Relaxed structures: P4/nmm BiOI(001) on Pm-3m BaSnO3(100)

5 cells of BiOI(001) on 5 of BaSnO3(100), with [1-20] along [012]; the film is strained by +3.2% and +3.2% in the plane and −3.0% along its normal. The learned potential PET-MAD placed the film on the substrate, for up to three pairs of terminations. DFT then relaxed up to 6 Å on each side of the interface, with the rest of the substrate held and the rest of the film rigid, and the same atoms of each slab alone.

The interface (25 Ba, 20 Bi, 20 I, 95 O and 25 Sn atoms), relaxed in r2SCAN+rVV10:
185
Lattice="4.1233 8.2465 0 -8.2465 4.1233 0 0 0 50.4" pbc="T T F"
Sn -2.063 2.06 6.843
O -0.001 2.059 6.825
O -6.182 4.122 6.825
O -2.059 4.122 6.825
Sn -6.187 6.184 6.843
O -4.124 6.182 6.825
Sn -2.063 6.184 6.843
O -0.001 6.182 6.825
Sn 2.06 6.184 6.843
O -6.182 8.245 6.825
O -2.059 8.245 6.825
O 2.064 8.245 6.825
O -4.124 10.306 6.825
Sn -2.063 10.307 6.843
O -0.001 10.306 6.825
Ba -4.125 4.12 8.816
Ba -0.002 4.12 8.816
Ba -4.125 8.243 8.816
Ba -0.002 8.243 8.816
Ba 4.122 8.243 8.816
O -2.062 2.061 8.87
O -6.185 6.184 8.87
O -2.062 6.184 8.87
O 2.062 6.184 8.87
O -2.062 10.307 8.87
O -4.123 2.061 10.926
Sn -2.061 2.06 10.931
O 0.001 2.061 10.926
O -6.183 4.122 10.926
O -2.059 4.122 10.926
Sn -6.184 6.183 10.931
O -4.123 6.184 10.926
Sn -2.061 6.183 10.931
O 0.001 6.184 10.926
Sn 2.062 6.183 10.931
O -6.183 8.245 10.926
O -2.059 8.245 10.926
O 2.064 8.245 10.926
O -4.122 10.308 10.926
Sn -2.061 10.306 10.931
Ba 0 0 12.986
O -2.062 2.062 12.986
Ba -4.123 4.123 12.986
Ba 0 4.123 12.986
O -6.185 6.185 12.986
O -2.062 6.185 12.986
O 2.062 6.185 12.986
Ba -4.123 8.246 12.986
Ba 0 8.246 12.986
O -2.062 10.308 12.986
O -4.123 2.062 15.048
Sn -2.062 2.062 15.048
O 0 2.062 15.048
O -6.185 4.123 15.048
O -2.062 4.123 15.048
O 2.062 4.123 15.048
Sn -6.185 6.185 15.048
O -4.123 6.185 15.048
Sn -2.062 6.185 15.048
O 0 6.185 15.048
Sn 2.062 6.185 15.048
O -2.062 8.247 15.048
O 2.062 8.246 15.048
O -4.123 10.308 15.048
Sn -2.062 10.308 15.048
Ba 0 0 17.109
O -2.062 2.062 17.109
Ba -4.123 4.123 17.109
Ba 0 4.123 17.109
O -6.185 6.185 17.109
O -2.062 6.185 17.109
O 2.062 6.185 17.109
Ba -4.123 8.246 17.109
Ba 0 8.246 17.109
O -2.062 10.308 17.109
O -4.123 2.062 19.171
Sn -2.062 2.062 19.171
O 0 2.062 19.171
O -6.185 4.123 19.171
O -2.062 4.123 19.171
O 2.062 4.123 19.171
Sn -6.185 6.185 19.171
O -4.123 6.185 19.171
Sn -2.062 6.185 19.171
O 0 6.185 19.171
Sn 2.062 6.185 19.171
O -2.062 8.247 19.171
O 2.062 8.246 19.171
O -4.123 10.308 19.171
Sn -2.062 10.308 19.171
Ba -0.001 0 21.208
O -2.065 2.066 21.229
Ba -4.122 4.125 21.214
Ba -0.002 4.124 21.215
O -6.181 6.19 21.228
O -2.061 6.185 21.233
O 2.057 6.182 21.229
Ba -4.122 8.246 21.214
Ba 0 8.245 21.215
O -2.058 10.304 21.228
O -4.123 2.063 23.282
Sn -2.065 2.062 23.305
O -0.003 2.067 23.265
O -6.181 4.126 23.261
O -2.067 4.125 23.29
O 2.06 4.123 23.282
Sn -6.186 6.189 23.303
O -4.123 6.192 23.287
Sn -2.061 6.186 23.314
O 0 6.18 23.291
Sn 2.061 6.181 23.305
O -2.054 8.247 23.287
O 2.056 8.244 23.268
O -4.121 10.303 23.263
Sn -2.058 10.309 23.302
Ba -4.134 4.133 25.23
Ba -0.009 4.115 25.24
Ba 0.007 8.24 25.239
Ba -4.114 8.257 25.232
Ba -4.122 12.368 25.179
O -2.059 2.051 25.34
O -6.199 6.179 25.337
O 2.076 6.186 25.34
O -2.065 10.324 25.335
O -2.062 6.189 25.353
I 0.705 5.957 28.645
I -1.764 9.233 28.642
I -0.113 0.186 28.746
I -2.57 3.479 28.659
I -5.053 6.766 28.654
Bi -2.166 6.385 30.449
Bi 0.299 3.091 30.491
Bi -5.457 3.908 30.491
Bi 1.116 8.846 30.488
Bi -4.639 9.662 30.486
O -1.349 1.837 31.636
O -4.232 2.244 31.633
O 1.953 4.309 31.633
O -0.932 4.715 31.635
O -3.826 5.13 31.635
O -6.703 5.548 31.636
O 2.361 7.189 31.635
O -0.518 7.606 31.634
O -3.409 8.023 31.635
O -2.991 10.901 31.636
Bi -0.107 0.192 32.801
Bi -2.581 3.491 32.801
Bi 0.717 5.965 32.801
Bi -5.055 6.789 32.801
Bi -1.756 9.263 32.801
I 0.302 3.066 34.589
I -5.471 3.89 34.589
I -2.172 6.364 34.589
I 1.126 8.838 34.589
I -4.646 9.663 34.589
I -0.104 0.187 37.632
I -2.578 3.485 37.632
I 0.72 5.959 37.632
I -5.052 6.784 37.632
I -1.754 9.258 37.632
Bi 0.295 3.074 39.42
Bi -5.478 3.899 39.42
Bi -2.179 6.373 39.42
Bi 1.12 8.847 39.42
Bi -4.653 9.671 39.42
O -1.347 1.835 40.585
O -4.233 2.245 40.584
O 1.951 4.309 40.585
O -0.934 4.719 40.584
O -3.821 5.133 40.585
O -6.707 5.543 40.584
O 2.364 7.193 40.584
O -0.522 7.607 40.585
O -3.408 8.017 40.584
O -2.997 10.906 40.585
Bi -0.112 0.19 41.746
Bi -2.586 3.488 41.746
Bi 0.713 5.962 41.746
Bi -5.06 6.787 41.746
Bi -1.761 9.261 41.746
I 0.306 3.066 43.547
I -5.466 3.891 43.547
I -2.167 6.365 43.547
I 1.131 8.839 43.547
I -4.641 9.664 43.547

The strained slab of P4/nmm BiOI(001) alone (20 Bi, 20 I and 20 O atoms), relaxed in r2SCAN+rVV10:
60
Lattice="4.1233 8.2465 0 -8.2465 4.1233 0 0 0 28" pbc="T T F"
I -0.106 0.163 6.561
I -2.582 3.459 6.565
I 0.718 5.931 6.563
I -5.053 6.763 6.565
I -1.753 9.235 6.565
Bi 0.303 3.09 8.366
Bi -5.47 3.916 8.366
Bi -2.171 6.389 8.366
Bi 1.128 8.863 8.366
Bi -4.645 9.688 8.366
O -1.346 1.832 9.528
O -4.231 2.244 9.53
O 1.951 4.307 9.528
O -0.932 4.718 9.528
O -3.821 5.131 9.527
O -6.705 5.541 9.527
O 2.367 7.193 9.528
O -0.522 7.605 9.527
O -3.406 8.016 9.528
O -2.998 10.904 9.527
Bi -0.109 0.195 10.693
Bi -2.583 3.494 10.693
Bi 0.716 5.968 10.693
Bi -5.057 6.793 10.693
Bi -1.758 9.266 10.693
I 0.3 3.069 12.481
I -5.472 3.893 12.481
I -2.174 6.367 12.481
I 1.125 8.841 12.481
I -4.648 9.666 12.481
I -0.106 0.19 15.524
I -2.58 3.489 15.524
I 0.719 5.962 15.524
I -5.054 6.787 15.524
I -1.755 9.261 15.524
Bi 0.293 3.077 17.311
Bi -5.479 3.902 17.311
Bi -2.18 6.376 17.311
Bi 1.118 8.85 17.311
Bi -4.654 9.675 17.311
O -1.349 1.838 18.476
O -4.234 2.248 18.476
O 1.95 4.312 18.476
O -0.936 4.722 18.476
O -3.823 5.136 18.476
O -6.708 5.547 18.476
O 2.363 7.196 18.476
O -0.524 7.61 18.476
O -3.41 8.021 18.476
O -2.998 10.909 18.476
Bi -0.113 0.193 19.638
Bi -2.587 3.491 19.638
Bi 0.712 5.965 19.638
Bi -5.061 6.79 19.638
Bi -1.762 9.264 19.638
I 0.305 3.07 21.439
I -5.468 3.894 21.439
I -2.169 6.368 21.439
I 1.13 8.842 21.439
I -4.643 9.667 21.439

The interface (25 Ba, 20 Bi, 20 I, 95 O and 25 Sn atoms), relaxed in r2SCAN+rVV10:
185
Lattice="4.1233 8.2465 0 -8.2465 4.1233 0 0 0 50.4" pbc="T T F"
O -2.065 2.06 6.906
O -6.188 6.183 6.906
O -2.065 6.183 6.906
O 2.059 6.183 6.906
O -2.065 10.307 6.906
Ba -8.245 4.122 7.03
Ba -4.122 4.122 7.03
Ba 0.001 4.122 7.03
Ba -4.122 8.245 7.03
Ba 0.001 8.245 7.03
Sn -2.063 2.059 8.945
Sn -6.186 6.183 8.945
Sn -2.063 6.183 8.945
Sn 2.061 6.183 8.945
Sn -2.063 10.306 8.945
O 0 2.06 8.966
O -6.184 4.122 8.967
O -2.061 4.122 8.967
O -4.123 6.183 8.966
O 0 6.183 8.966
O -6.184 8.245 8.967
O -2.061 8.245 8.967
O 2.062 8.245 8.967
O -4.123 10.307 8.966
O 0 10.307 8.966
O -2.063 2.062 11.016
Ba -4.126 4.12 11.045
Ba -0.003 4.12 11.045
O -6.186 6.185 11.016
O -2.063 6.185 11.016
O 2.061 6.185 11.016
Ba -4.126 8.244 11.045
Ba -0.002 8.244 11.045
Ba 4.121 8.244 11.045
O -2.063 10.309 11.016
O -4.123 2.062 13.079
Sn -2.062 2.062 13.079
O 0 2.062 13.079
O -6.185 4.123 13.079
O -2.062 4.123 13.079
O 2.062 4.123 13.079
Sn -6.185 6.185 13.079
O -4.123 6.185 13.079
Sn -2.062 6.185 13.079
O 0 6.185 13.079
Sn 2.062 6.185 13.079
O -2.062 8.247 13.079
O 2.062 8.246 13.079
O -4.123 10.308 13.079
Sn -2.062 10.308 13.079
Ba 0 0 15.141
O -2.062 2.062 15.141
Ba -4.123 4.123 15.141
Ba 0 4.123 15.141
O -6.185 6.185 15.141
O -2.062 6.185 15.141
O 2.062 6.185 15.141
Ba -4.123 8.246 15.141
Ba 0 8.246 15.141
O -2.062 10.308 15.141
O -4.123 2.062 17.202
Sn -2.062 2.062 17.202
O 0 2.062 17.202
O -6.185 4.123 17.202
O -2.062 4.123 17.202
O 2.062 4.123 17.202
Sn -6.185 6.185 17.202
O -4.123 6.185 17.202
Sn -2.062 6.185 17.202
O 0 6.185 17.202
Sn 2.062 6.185 17.202
O -2.062 8.247 17.202
O 2.062 8.246 17.202
O -4.123 10.308 17.202
Sn -2.062 10.308 17.202
Ba 0 0 19.264
O -2.062 2.062 19.264
Ba -4.123 4.123 19.264
Ba 0 4.123 19.264
O -6.185 6.185 19.264
O -2.062 6.185 19.264
O 2.062 6.185 19.264
Ba -4.123 8.246 19.264
Ba 0 8.246 19.264
O -2.062 10.308 19.264
O -4.118 2.061 21.323
Sn -2.06 2.063 21.321
O -0.001 2.063 21.326
O -6.183 4.127 21.322
O -2.059 4.123 21.326
O 2.061 4.122 21.322
Sn -6.185 6.186 21.318
O -4.122 6.184 21.335
Sn -2.059 6.183 21.32
O 0.001 6.184 21.321
Sn 2.061 6.183 21.317
O -2.062 8.243 21.326
O 2.063 8.247 21.335
O -4.126 10.309 21.325
Sn -2.06 10.309 21.309
O -2.051 10.314 23.348
Ba -0.003 0.006 23.415
O -2.044 2.078 23.395
Ba -4.116 4.126 23.42
Ba -0.001 4.122 23.434
O -6.199 6.202 23.386
O -2.043 6.162 23.389
O 2.038 6.168 23.381
Ba -4.124 8.241 23.413
Ba 0.006 8.244 23.418
O -4.115 10.302 25.345
O -4.131 2.065 25.386
Sn -2.061 2.062 25.421
O -6.192 4.116 25.375
Sn -6.182 6.183 25.406
O -4.122 6.186 25.411
Sn -2.059 6.187 25.412
Sn 2.065 6.185 25.398
O 2.068 8.242 25.41
O -2.059 8.255 25.36
Sn -2.06 10.309 25.351
O 0.005 2.058 25.472
O -2.063 4.125 25.478
O 0.005 6.191 25.466
O -6.173 8.247 25.461
I -2.959 1.633 28.603
I 0.259 4.09 28.611
I -5.512 4.963 28.613
I -2.199 7.31 28.605
I -4.729 10.685 28.617
Bi -0.137 1.225 30.381
Bi -2.555 4.519 30.381
Bi 0.737 6.939 30.391
Bi -5.086 7.765 30.387
Bi -1.771 10.279 30.446
O -1.362 2.847 31.568
O -4.268 3.248 31.559
O -7.13 3.658 31.561
O 1.926 5.325 31.569
O -0.952 5.727 31.568
O -3.84 6.152 31.566
O -6.722 6.562 31.568
O 2.345 8.207 31.565
O -0.547 8.635 31.555
O -3.412 9.035 31.558
Bi -3.01 1.616 32.725
Bi 0.289 4.09 32.725
Bi -5.484 4.915 32.725
Bi -2.185 7.389 32.725
Bi -4.659 10.688 32.725
I -0.127 1.191 34.514
I -2.601 4.49 34.514
I 0.697 6.964 34.514
I -5.075 7.789 34.514
I -1.776 10.263 34.514
I -3.007 1.611 37.556
I 0.292 4.085 37.556
I -5.481 4.91 37.556
I -2.182 7.384 37.556
I -4.656 10.682 37.556
Bi -0.134 1.2 39.344
Bi -2.608 4.498 39.344
Bi 0.691 6.973 39.344
Bi -5.082 7.797 39.344
Bi -1.783 10.271 39.344
O -1.363 2.845 40.509
O -4.25 3.259 40.509
O -7.136 3.669 40.509
O 1.935 5.319 40.509
O -0.951 5.733 40.509
O -3.837 6.143 40.509
O -6.724 6.558 40.509
O 2.347 8.207 40.509
O -0.538 8.617 40.509
O -3.425 9.031 40.509
Bi -3.014 1.614 41.671
Bi 0.284 4.088 41.671
Bi -5.488 4.913 41.671
Bi -2.19 7.387 41.671
Bi -4.664 10.685 41.671
I -0.122 1.192 43.472
I -2.596 4.491 43.472
I 0.702 6.965 43.472
I -5.07 7.789 43.472
I -1.772 10.263 43.472
